Relaxed structures: Im-3m Li(111) on Pmmn Cu3Al(001)

2 cells of Li(111) on 2 of Cu3Al(001), with [10-1] along [010]; the film is strained by +3.7% and −1.9% in the plane and −0.2% along its normal. The learned potential PET-MAD placed the film on the substrate, for up to three pairs of terminations. DFT then relaxed up to 6 Å on each side of the interface, with the rest of the substrate held and the rest of the film rigid, and the same atoms of each slab alone.

The interface (Al12Cu36Li24), relaxed in r2SCAN+rVV10:
72
Lattice="0 5.0961 0 -8.3503 0 0 0 0 38.4" pbc="T T F"
Cu -6.264 1.264 7.425
Cu -2.089 1.264 7.425
Cu -6.265 3.83 7.424
Cu -2.089 3.83 7.424
Al -4.176 2.549 7.947
Al -0.001 2.549 7.947
Cu -4.175 5.094 8.026
Cu 0 5.094 8.026
Al -6.261 0 9.568
Al -2.086 0 9.568
Cu -6.263 2.547 9.582
Cu -2.087 2.547 9.582
Cu -4.175 1.281 10.273
Cu 0 1.281 10.273
Cu -4.176 3.815 10.274
Cu -0.001 3.815 10.274
Cu -6.263 1.276 11.753
Cu -2.087 1.276 11.753
Cu -6.263 3.819 11.752
Cu -2.088 3.819 11.752
Cu -4.175 0 12.482
Cu 0 0 12.482
Al -4.175 2.548 12.495
Al 0 2.548 12.495
Al -6.263 0 13.948
Al -2.088 0 13.948
Cu -6.263 2.548 13.96
Cu -2.088 2.548 13.96
Cu -4.176 1.273 14.718
Cu -0.002 1.276 14.716
Cu -4.177 3.821 14.719
Cu -0.003 3.82 14.716
Cu -6.264 1.286 16.172
Cu -2.092 1.271 16.176
Cu -6.264 3.821 16.174
Cu -2.095 3.825 16.177
Cu -4.167 0.001 16.925
Cu -0.016 5.096 16.894
Al -4.192 2.545 16.959
Al -8.343 2.551 16.968
Al -6.276 0.018 18.349
Cu -2.105 2.546 18.356
Cu -6.252 2.565 18.461
Al -2.081 5.095 18.46
Cu -4.181 1.28 19.207
Cu 0.001 1.254 19.154
Cu -8.334 3.841 19.171
Cu -4.163 3.814 19.186
Li -1.68 2.543 20.671
Li -5.797 4.977 20.824
Li -6.909 2.452 20.916
Li -2.841 0 21.097
Li -4.19 2.553 21.72
Li -0.034 5.067 21.701
Li -0.91 2.552 23.229
Li -5.031 0.089 23.302
Li -2.237 0.026 23.948
Li -6.448 2.646 23.881
Li -7.734 0.081 24.829
Li -3.576 2.606 24.813
Li -4.871 0.078 25.995
Li -0.696 2.626 25.995
Li -2.054 0.08 26.87
Li -6.229 2.628 26.87
Li -7.596 0.083 27.993
Li -3.421 2.631 27.993
Li -4.795 0.082 29.025
Li -0.62 2.63 29.025
Li -1.964 0.089 29.688
Li -6.139 2.637 29.688
Li -7.481 0.09 30.993
Li -3.306 2.638 30.993

The strained slab of Im-3m Li(111) alone (Li24), relaxed in r2SCAN+rVV10:
24
Lattice="0 5.0961 0 -8.3503 0 0 0 0 25.6" pbc="T T F"
Li -5.168 0.076 7.28
Li -0.993 2.624 7.28
Li -2.342 0.076 8.553
Li -6.517 2.624 8.553
Li -7.869 0.075 9.219
Li -3.694 2.624 9.219
Li -5.06 0.076 10.301
Li -0.885 2.624 10.301
Li -2.231 0.075 11.372
Li -6.406 2.623 11.372
Li -7.757 0.078 12.259
Li -3.581 2.626 12.259
Li -4.937 0.081 13.322
Li -0.762 2.629 13.322
Li -2.12 0.083 14.196
Li -6.295 2.631 14.196
Li -7.662 0.086 15.32
Li -3.487 2.634 15.32
Li -4.861 0.085 16.352
Li -0.686 2.633 16.352
Li -2.03 0.092 17.014
Li -6.205 2.64 17.014
Li -7.547 0.093 18.32
Li -3.372 2.642 18.32

The interface (Al12Cu36Li24), relaxed in r2SCAN+rVV10:
72
Lattice="0 5.0961 0 -8.3503 0 0 0 0 38.4" pbc="T T F"
Cu -6.261 2.546 7.505
Cu -2.086 2.546 7.505
Al -6.263 5.094 7.459
Al -2.088 5.094 7.459
Cu -4.175 1.275 8.105
Cu 0 1.275 8.105
Cu -8.349 3.814 8.105
Cu -4.174 3.814 8.105
Cu -6.264 1.273 9.651
Cu -2.089 1.273 9.651
Cu -6.262 3.821 9.651
Cu -2.087 3.821 9.651
Cu -4.176 5.095 10.336
Cu 0 5.095 10.336
Al -4.176 2.548 10.36
Al -0.001 2.548 10.36
Al -6.263 0 11.844
Al -2.088 0 11.844
Cu -6.263 2.546 11.842
Cu -2.087 2.546 11.842
Cu -4.175 1.27 12.576
Cu 0 1.27 12.576
Cu -4.175 3.826 12.576
Cu 0 3.826 12.576
Cu -6.263 1.278 14.026
Cu -2.088 1.278 14.026
Cu -6.263 3.818 14.026
Cu -2.088 3.818 14.026
Cu -4.177 0 14.776
Cu -0.002 0 14.776
Al 0 2.545 14.793
Al -4.175 2.55 14.793
Al -2.089 0.011 16.259
Cu -6.261 2.527 16.271
Cu -2.086 2.568 16.272
Al -6.264 5.085 16.258
Cu -8.34 1.272 17.023
Cu -4.184 1.268 17
Cu -4.164 3.823 17.023
Cu -0.009 3.828 16.997
Cu -2.09 1.322 18.434
Cu -6.263 3.773 18.431
Cu -6.243 1.223 18.527
Cu -2.068 3.873 18.524
Al -4.196 2.516 19.226
Al -0.019 2.581 19.221
Cu -4.108 0.002 19.258
Cu -8.283 5.092 19.259
Li -1.689 0.949 20.746
Li -5.88 4.162 20.739
Li -2.541 3.579 21.049
Li -6.725 1.524 21.057
Li -4.044 1.072 21.937
Li -8.226 4.001 21.949
Li -0.776 1.453 23.226
Li -4.943 3.601 23.211
Li -6.331 1.087 23.954
Li -2.156 3.951 23.959
Li -3.423 1.3 24.908
Li -7.591 3.729 24.909
Li -0.532 1.235 26.014
Li -4.707 3.783 26.014
Li -6.065 1.236 26.888
Li -1.89 3.784 26.888
Li -3.257 1.239 28.012
Li -7.432 3.787 28.012
Li -0.456 1.238 29.044
Li -4.631 3.787 29.044
Li -5.975 1.246 29.706
Li -1.8 3.794 29.706
Li -3.142 1.247 31.012
Li -7.317 3.795 31.012
